Relaxed structures: amorphous Si37Ge23Te40

A learned potential made each cell by melting and quenching, and DFT then relaxed it at 0 K.

A cell of the glass, with its volume free (23 Ge, 37 Si and 40 Te atoms), relaxed in r2SCAN+rVV10:
100
Lattice="14.359 0 0 0 14.359 0 0 0 14.359" pbc="T T T"
Si 12.761 13.276 0.145
Si 5.623 14.133 0.185
Te 3.757 3.743 0.315
Ge 6.576 10.292 0.356
Si 10.769 0.08 0.499
Si 7.279 12.539 0.547
Si 12.254 11.039 0.679
Te 2.003 7.163 0.813
Te 0.609 2.043 1.199
Te 7.135 5.908 1.274
Te 8.807 9.332 1.388
Si 14.124 14.125 1.912
Te 4.696 9.801 2.098
Si 3.122 5.351 2.174
Te 1.639 12.481 2.159
Te 4.918 0.864 2.413
Te 12.717 5.853 2.689
Si 10.616 0.028 2.849
Ge 7.647 12.35 2.907
Ge 5.275 5.945 3.099
Ge 14.116 3.567 3.19
Te 11.815 10.777 3.22
Te 8.963 1.87 3.466
Si 7.095 0.169 3.693
Si 9.881 12.404 3.731
Si 12.766 0.25 3.773
Si 1.859 4.515 3.924
Si 6.224 10.655 3.942
Ge 3.385 13.391 3.933
Te 5.821 3.633 4.409
Te 1.753 8.6 4.407
Te 7.791 8.822 4.671
Ge 12.692 2.438 4.809
Ge 5.647 7.406 5.058
Si 2.453 0.998 5.21
Si 3.353 3.17 5.156
Ge 13.209 6.423 5.185
Si 1.222 6.288 5.305
Si 3.802 8.712 5.878
Te 12.164 8.703 5.95
Si 13.591 13.765 5.852
Si 0.268 1.548 6.009
Te 4.775 11.034 6.05
Ge 9.324 13.062 6.077
Ge 8.147 4.182 6.247
Te 0.723 11.763 6.206
Te 6.806 14.016 6.156
Te 12.071 4.828 6.94
Ge 6.618 6.106 6.875
Te 3.357 0.04 7.441
Te 10.312 0.757 7.383
Si 3.245 3.913 7.367
Si 13.563 10.214 7.521
Ge 1.78 5.803 7.583
Te 9.602 10.993 7.706
Si 12.36 13.741 7.83
Ge 2.929 7.993 8.01
Si 0.342 2.398 8.268
Ge 5.26 4.66 8.251
Te 7.204 2.949 8.43
Si 14.06 4.704 8.49
Te 7.117 8.166 8.471
Si 11.889 11.569 8.622
Si 2.605 2.094 8.659
Te 11.044 7.932 9.329
Te 0.837 9.275 9.298
Si 13.509 0.726 9.369
Si 4.794 7.918 9.572
Te 7.193 13.778 10.101
Si 4.785 5.733 10.305
Te 10.396 4.269 10.362
Ge 4.54 13.598 10.518
Ge 12.965 5.028 10.711
Te 0.81 13.498 10.688
Ge 8.843 7.467 10.808
Te 3.88 1.934 10.885
Te 7.912 10.194 11.106
Ge 11.952 11.43 11.075
Te 2.457 5.658 11.323
Te 4.162 9.64 11.343
Si 12.423 1.176 11.379
Si 12.373 7.409 11.436
Te 6.729 5.055 11.713
Ge 13.587 9.551 11.655
Ge 10.242 2.055 11.792
Si 8.286 0.541 12.048
Si 12.997 13.387 12.169
Te 13.932 3.07 12.286
Si 9.888 11.256 12.333
Ge 1.932 0.919 12.574
Si 6.209 9.076 12.733
Te 3.779 13.055 13.172
Te 10.772 7.302 13.422
Te 6.677 1.819 13.544
Ge 5.857 6.758 13.498
Si 3.537 5.999 13.563
Ge 9.151 13.221 13.552
Si 10.531 9.806 13.992
Te 0.055 10.049 14.135
Te 10.553 2.557 14.354

A cell of the glass, with its volume free (23 Ge, 37 Si and 40 Te atoms), relaxed in r2SCAN+rVV10:
100
Lattice="14.3473 0 0 0 14.3473 0 0 0 14.3473" pbc="T T T"
Te 2.353 0.171 0.018
Si 11.26 5.213 0.031
Ge 13.21 0.116 0.057
Si 5.327 11.769 0.129
Ge 4.613 1.374 0.528
Si 11.87 7.338 0.796
Ge 10.252 11.143 0.819
Te 4.343 8.057 0.981
Si 9.413 4.254 1.063
Te 2.784 4.557 1.056
Ge 0.052 11.716 1.055
Si 7.617 5.794 1.259
Te 10.829 13.873 1.325
Si 8.288 8.13 1.43
Te 14.2 7.425 1.715
Te 13.648 2.179 1.81
Si 4.974 10.307 1.983
Si 10.374 7.96 2.521
Ge 13.675 9.872 2.693
Si 11.24 10.081 2.733
Te 7.993 11.987 2.81
Si 4.821 1.83 2.884
Ge 7.007 9.562 2.963
Si 4.321 4.095 3.056
Ge 6.427 5.276 3.274
Te 10.328 4.006 3.39
Te 3.289 11.589 3.403
Te 7.168 1.339 3.691
Si 11.477 13.588 3.771
Te 2.81 1.075 4.198
Te 3.258 7.295 4.221
Ge 10.181 11.659 4.19
Si 7.956 3.706 4.312
Te 13.881 13.1 4.25
Ge 10.269 6.989 4.821
Si 2.867 3.554 4.886
Te 0.437 4.269 4.912
Si 5.673 6.812 4.953
Ge 14.037 9.287 5.085
Te 10.7 1.167 5.167
Si 6.915 8.774 5.217
Si 3.424 10.709 5.82
Si 12.438 7.589 5.903
Si 2 8.824 5.866
Si 9.12 8.853 6.044
Si 9.315 11.183 6.319
Ge 13.295 11.408 6.251
Si 5.635 10.191 6.506
Si 7.831 3.935 6.663
Ge 5.836 5.297 6.819
Ge 14.108 6.021 6.789
Te 7.056 12.292 6.847
Te 3.852 3.684 7.218
Si 11.448 0.121 7.328
Te 2.875 12.597 7.426
Ge 11.192 12.093 7.511
Te 9.774 5.09 7.795
Te 13.848 0.697 7.919
Te 7.637 1.751 7.956
Te 1.576 7.52 7.964
Ge 0.292 12.526 7.978
Te 12.036 8.356 8.317
Ge 9.421 8.591 8.392
Te 4.983 8.96 8.645
Si 6.059 6.648 8.734
Te 10.242 1.694 8.907
Te 13.733 4.483 8.945
Si 8.373 6.652 9.213
Ge 11.408 11.58 9.93
Ge 9.359 10.204 10.243
Ge 6.916 11.052 10.43
Te 14.05 11.727 10.401
Te 7.911 13.559 10.42
Ge 4.94 5.997 10.768
Te 4.032 12.628 11.002
Si 13.226 5.656 11.138
Te 3.909 3.632 11.284
Si 8.77 6.766 11.524
Te 3.324 7.876 11.629
Te 13.853 8.035 11.603
Ge 5.73 0.381 11.708
Te 10.717 4.993 11.789
Te 10.238 13.164 11.858
Si 9.774 8.793 12.15
Te 7.781 3.218 12.251
Si 6.571 6.593 12.395
Te 0.346 4.192 12.65
Te 11.539 1.824 12.828
Ge 6.641 10.542 12.913
Si 5.35 8.489 13.048
Si 11.905 8.559 13.112
Si 3.348 12.385 13.41
Te 12.424 11.023 13.532
Te 1.75 10.485 13.697
Si 4.512 3.602 13.796
Si 6.514 4.803 13.803
Si 8.617 9.666 13.992
Si 12.84 3.509 14.208
Ge 9.097 2.011 14.287
Te 6.593 14.024 14.299

A cell of the glass, with its volume free (23 Ge, 37 Si and 40 Te atoms), relaxed in r2SCAN+rVV10:
100
Lattice="14.231 0 0 0 14.231 0 0 0 14.231" pbc="T T T"
Te 6.748 11.651 0.268
Te 13.703 13.948 0.262
Ge 3.433 2.41 0.467
Ge 9.878 6.075 0.488
Si 13.419 2.211 0.576
Si 4.375 0.182 0.764
Te 2.864 11.064 0.926
Ge 13.537 8.39 1.039
Ge 4.382 4.695 1.124
Ge 11.169 2.593 1.27
Ge 3.235 6.939 1.287
Ge 7.513 2.476 1.657
Te 6.807 5.072 1.994
Te 5.362 8.37 1.977
Te 8.766 13.779 1.956
Te 0.833 3.256 2.236
Te 12.877 10.478 2.499
Te 9.466 8.111 2.718
Te 11.057 4.714 2.813
Si 10.552 0.954 2.962
Si 14.057 7.008 3.055
Si 4.604 14.014 3.066
Si 2.091 7.241 3.403
Ge 8.418 11.467 3.408
Si 13.451 4.774 3.549
Te 5.663 2.014 3.712
Te 2.255 13.557 3.72
Te 12.584 13.917 3.834
Te 5.792 12.06 4.198
Te 2.768 9.489 4.275
Ge 13.097 8.724 4.392
Si 10.792 8.348 4.794
Ge 7.397 0.152 4.99
Te 2.918 5.405 5.024
Ge 1.111 1.36 5.22
Te 9.862 1.974 5.242
Si 9.329 12.301 5.648
Te 7.443 9.127 5.751
Te 13.428 3.773 5.907
Si 11.007 13.946 5.883
Si 10.022 10.124 6.124
Te 6.449 5.108 6.187
Te 10.781 6.212 6.163
Te 0.661 9.431 6.219
Ge 4.679 7.161 6.436
Te 3.419 1.971 6.529
Ge 8.288 6.739 6.761
Ge 1.105 5.205 7.029
Te 6.871 0.422 7.64
Si 8.075 12.47 7.675
Te 0.331 14.186 7.748
Si 6.806 10.456 7.832
Ge 14.066 7.205 7.952
Te 4.308 10.696 8.006
Te 11.603 9.982 8.108
Si 12.01 14.038 8.064
Si 2.284 3.415 8.206
Si 3.989 6.84 8.873
Te 9.025 7.243 9.246
Te 10.973 1.753 9.319
Si 0.828 1.899 9.332
Si 11.485 12.174 9.43
Si 3.901 4.552 9.49
Ge 1.734 7.506 9.594
Si 7.279 9.041 9.645
Te 6.213 3.595 9.667
Si 9.194 12.392 9.765
Te 1.42 10.309 9.863
Te 4.059 0.182 9.957
Te 12.591 5.329 10.026
Ge 13.109 2.773 10.428
Ge 5.688 7.485 10.536
Si 3.869 10.537 10.576
Si 8.262 10.636 10.994
Ge 7.363 5.593 11.082
Si 1.955 0.928 11.153
Te 8.308 14.184 11.367
Te 11.652 8.509 11.533
Si 3.019 4.642 11.635
Ge 12.327 11.207 11.587
Si 4.526 12.545 11.575
Si 1.512 6.444 11.781
Si 6.838 12.222 12.016
Si 4.427 8.796 12.129
Si 0.455 11.22 12.11
Si 13.616 5.655 12.384
Si 2.116 2.742 12.644
Si 9.624 9.688 12.633
Si 1.131 13.446 12.58
Ge 13.957 3.276 12.761
Te 5.075 5.304 12.938
Si 2.582 7.87 13.264
Te 9.876 3.346 13.417
Te 8.148 7.889 13.473
Si 3.242 12.999 13.499
Te 5.957 1.682 13.667
Ge 12.091 7.022 13.734
Te 10.875 11.622 13.749
Ge 1.024 9.59 13.836
Si 5.021 9.846 14.203

A cell of the glass, with its volume free (23 Ge, 37 Si and 40 Te atoms), relaxed in r2SCAN+rVV10:
100
Lattice="14.2779 0 0 0 14.2779 0 0 0 14.2779" pbc="T T T"
Si 7.634 4.665 0.018
Te 0.461 8.393 0.05
Te 5.772 10.28 0.542
Si 0.316 14.097 0.558
Te 11.486 3.763 0.955
Ge 13.532 11.081 1.344
Te 1.878 12.112 1.336
Te 0.768 2.172 1.422
Si 9.436 8.511 1.413
Si 3.254 2.637 1.512
Te 12.431 13.664 1.799
Si 6.436 1.915 1.94
Ge 4.054 6.882 1.909
Te 11.629 7.417 2.11
Si 1.793 7.655 2.072
Si 7.857 5.067 2.34
Si 5.743 8.515 2.438
Te 9.297 10.867 2.365
Te 4.381 0.539 2.46
Si 7.835 7.39 2.702
Te 8.678 1.071 2.767
Te 0.593 5.507 2.794
Ge 9.714 3.534 2.884
Si 3.907 4.606 2.852
Si 6.105 3.833 3.235
Si 13.878 10.46 3.748
Si 1.374 8.958 3.966
Te 6.027 12.345 4.133
Ge 12.114 8.907 4.243
Si 5.383 9.962 4.258
Ge 9.926 9.761 4.706
Si 0.684 6.901 4.909
Si 8.459 7.92 4.882
Te 13.017 2.1 5.12
Si 10.839 3.401 5.057
Si 3.194 9.94 5.087
Ge 3.646 4.63 5.371
Te 2.85 12.414 5.354
Si 5.959 3.838 5.586
Te 14.26 12.105 5.644
Te 2.246 2.312 5.793
Si 12.84 7.192 5.751
Te 10.734 13.301 5.791
Si 6.75 9.09 5.917
Ge 11.264 5.443 6.182
Si 9.049 6.291 6.407
Si 2.267 6.333 6.518
Ge 8.187 14.123 6.529
Si 9.835 11.148 6.669
Te 5.717 1.532 6.757
Te 9.203 2.52 6.802
Ge 3.266 8.504 7.031
Si 7.568 4.605 7.15
Si 0.118 2.558 7.266
Te 5.607 7.32 7.303
Te 7.401 10.957 7.543
Te 13.62 8.256 7.895
Ge 3.3 0.992 8.003
Si 0.936 6.358 8.44
Te 9.568 7.631 8.512
Te 11.583 4.388 8.588
Te 11.452 11.116 8.605
Te 0.237 0.481 8.781
Ge 14.129 4.305 8.918
Ge 6.26 2.931 9.108
Te 8.515 13.817 9.336
Ge 2.776 9.34 9.366
Te 1.054 11.27 9.445
Te 3.552 3.332 9.514
Ge 7.17 8.607 9.551
Ge 8.913 5.347 9.944
Si 6.576 0.792 10.352
Te 2.119 7.128 10.509
Te 6.376 6.088 10.805
Ge 11.252 9.804 10.927
Te 4.829 10.07 10.908
Te 4.4 13.791 10.983
Si 0.874 1.3 11.166
Te 13.948 3.511 11.421
Te 12.308 7.423 11.511
Ge 3.227 1.731 11.628
Te 9.704 2.469 11.735
Te 8.697 9.955 11.67
Te 11.872 13.567 11.91
Ge 10.043 6.301 12.044
Ge 0.384 11.43 11.994
Si 7.556 1.239 12.455
Si 0.054 13.799 12.498
Ge 12.257 11.02 12.874
Te 2.918 5.141 13.088
Si 6.773 6.588 13.244
Si 4.128 9.207 13.217
Si 9.82 4.36 13.44
Ge 8.772 7.969 13.383
Ge 2.01 10.341 13.543
Si 4.1 2.965 13.614
Te 8.275 13.39 13.588
Si 4.525 6.944 13.855
Si 6.426 2.68 13.971
Ge 10.57 0.571 14.06

A cell of the glass, with its volume free (23 Ge, 37 Si and 40 Te atoms), relaxed in r2SCAN+rVV10:
100
Lattice="14.2546 0 0 0 14.2546 0 0 0 14.2546" pbc="T T T"
Te 2.044 1.408 0.317
Te 0.322 7.118 0.707
Te 4.685 6.325 0.77
Si 11 9.457 0.911
Si 0.741 4.703 1.136
Te 10.745 6.892 1.245
Te 11.582 14.164 1.496
Te 6.168 2.295 1.554
Ge 2.969 4.883 1.985
Te 7.765 12.904 2.143
Ge 3.658 2.549 2.221
Te 3.324 9.292 2.602
Te 3.745 12.947 2.731
Te 7.266 8.426 2.832
Ge 5.705 10.747 2.786
Te 0.201 11.486 2.835
Te 9.542 3.32 2.944
Ge 13.773 0.156 3.021
Si 10.205 12.74 3.001
Te 13.95 3.306 3.084
Ge 10.723 10.419 3.117
Ge 1.173 7.677 3.165
Si 6.83 0.72 3.401
Si 11.514 6.524 3.636
Si 11.709 4.193 3.948
Ge 4.837 7.383 4.196
Si 13.347 7.874 4.346
Si 12.798 10.182 4.29
Te 2.472 5.774 4.442
Si 9.066 9.255 4.434
Si 4.905 0.04 4.529
Ge 2.431 11.163 4.451
Te 6.241 5.083 4.605
Ge 8.71 1.527 4.697
Te 3.368 2.004 4.786
Si 10.137 13.826 5.063
Si 9.933 7.238 5.219
Ge 5.864 10.808 5.339
Te 12.485 0.429 5.647
Si 7.978 6.168 6.037
Ge 11.484 2.897 6.055
Si 8.106 10.579 6.142
Si 5.067 8.693 6.227
Ge 5.185 12.876 6.44
Te 13.391 11.247 6.527
Te 13.769 7.091 6.699
Si 9.187 2.55 6.789
Si 9.452 12.373 6.794
Si 11.3 7.332 7.134
Te 2.72 13.052 7.283
Te 2.82 8.866 7.372
Si 6.693 7.53 7.468
Si 8.75 4.664 7.65
Si 11.251 11.303 7.896
Te 3.87 4.829 8.035
Si 8.092 9.264 8.108
Si 10.856 5.433 8.436
Te 12.56 3.469 8.456
Ge 10.449 9.118 8.488
Si 6.094 13.302 8.614
Si 3.252 10.997 8.686
Si 8.425 13.361 8.657
Si 9.031 1.346 8.782
Te 5.068 1.301 9.2
Si 5.66 6.231 9.164
Te 0.146 13.235 9.352
Ge 7.454 4.674 9.688
Te 1.718 5.254 9.808
Si 5.228 11.477 9.899
Si 7.261 2.29 10.017
Ge 12.059 12.227 10.026
Si 10.843 2.028 10.123
Ge 7.2 10.105 10.193
Si 1.441 11.23 10.168
Te 0.212 9.044 10.273
Ge 11.032 6.255 10.701
Te 8.904 12.145 10.805
Te 4.822 7.858 10.892
Ge 10.649 8.64 10.863
Te 11.676 0.127 11.54
Si 9.006 5.244 11.455
Ge 12.442 10.166 11.47
Te 13.359 5.91 11.84
Ge 13.455 3.187 11.898
Ge 3.493 1.165 11.996
Si 9.898 3.17 12.014
Ge 8.478 8.884 12.013
Si 2.653 4.923 12.229
Si 4.586 11.776 12.182
Te 4.773 3.564 12.325
Te 7.979 1.556 12.352
Te 2.091 11.97 12.472
Te 7.8 6.624 13.145
Ge 2.963 7.259 13.061
Te 5.367 13.919 13.209
Si 1.093 3.553 13.421
Te 5.476 10.033 13.707
Te 11.599 3.044 13.841
Te 13.084 10.395 14
Te 8.887 10.389 14.13

A cell of the glass, with its volume free (23 Ge, 37 Si and 40 Te atoms), relaxed in r2SCAN+rVV10:
100
Lattice="14.3344 0 0 0 14.3344 0 0 0 14.3344" pbc="T T T"
Si 4.268 5.263 0.118
Ge 7.159 11.732 0.094
Si 7.27 7.825 0.291
Ge 14.31 11.827 0.307
Ge 2.105 4.087 0.44
Si 5.005 0.562 0.535
Si 7.63 3.061 0.489
Si 3.639 9.203 0.598
Te 7.649 0.403 0.882
Te 11.522 3.407 0.912
Si 5.044 7.348 0.989
Si 9.286 4.546 1.16
Te 3.751 12.875 1.377
Si 5.716 3.949 1.457
Te 0.255 14.114 1.519
Ge 14.278 4.906 1.645
Te 8.119 9.808 1.602
Te 14.052 9.819 1.919
Te 4.447 2.015 2.509
Ge 2.176 9.312 2.595
Te 11.875 14.193 2.557
Te 1.713 6.658 2.943
Si 11.135 2.204 3.163
Te 8.853 5.812 3.304
Si 6.394 5.158 3.393
Te 5.328 7.438 3.508
Te 0.837 2.85 4.379
Te 12.184 5.879 4.456
Te 8.39 2.508 4.584
Si 12.654 3.334 4.635
Te 8.352 12.584 4.567
Si 0.209 6.601 5.016
Ge 2.674 9.748 5.036
Te 12.163 11.078 5
Ge 4.988 12.383 4.963
Te 2.155 12.46 5.382
Te 5.961 3.879 5.512
Si 7.768 0.376 5.836
Si 1.111 4.719 6.071
Ge 0.568 8.777 6.068
Te 3.424 5.69 6.276
Ge 10.014 11.58 6.336
Te 5.333 0.211 6.462
Te 13.492 0.349 6.564
Si 12.533 2.673 6.906
Te 9.112 9.158 6.851
Te 5.301 10.276 6.851
Si 13.012 9.902 7.079
Ge 11.487 8 7.638
Ge 9.052 0.539 7.864
Te 9.24 4.585 7.888
Si 1.943 12.247 7.962
Si 10.537 2.431 8.123
Te 14.155 4.208 8.185
Te 1.864 8.254 8.316
Si 3.208 10.331 8.3
Ge 10.307 12.857 8.448
Ge 14.046 11.549 8.565
Si 12.613 13.483 8.595
Ge 4.265 4.954 8.743
Te 6.119 6.969 8.821
Te 5.835 2.508 9.233
Ge 6.427 10.973 9.267
Te 2.556 14.315 9.323
Ge 8.561 9.557 9.497
Si 7.606 0.724 9.764
Ge 10.359 7.844 9.928
Si 9.909 5.511 10.145
Si 10.978 2.18 10.425
Si 9.719 11.53 10.403
Si 6.532 13.109 10.496
Te 4.297 9.866 10.555
Te 2.563 5.578 10.741
Te 13.756 8.071 10.741
Te 12.802 0.412 10.825
Si 13.977 10.62 10.786
Si 4.316 13.694 11.125
Te 11.924 4.391 11.223
Si 6.389 6.555 11.28
Si 8.955 1.576 11.489
Ge 11.704 10.874 11.611
Si 5.562 3.071 11.688
Si 8.332 5.407 11.827
Si 11.502 8.499 11.899
Si 4.635 5.199 12.111
Si 3.591 11.764 12.222
Ge 8.164 12.321 12.161
Te 6.897 8.842 12.341
Si 7.723 3.266 12.501
Ge 1.288 11.08 12.586
Ge 4.306 1.264 12.658
Te 1.888 2.061 13.049
Si 9.22 14.28 13.137
Te 1.928 8.584 13.172
Te 0.298 5.512 13.444
Ge 9.057 6.306 13.92
Ge 11.582 0.185 14.012
Si 4.799 11.125 14.148
Te 11.68 11.748 14.09
Te 11.309 7.571 14.215
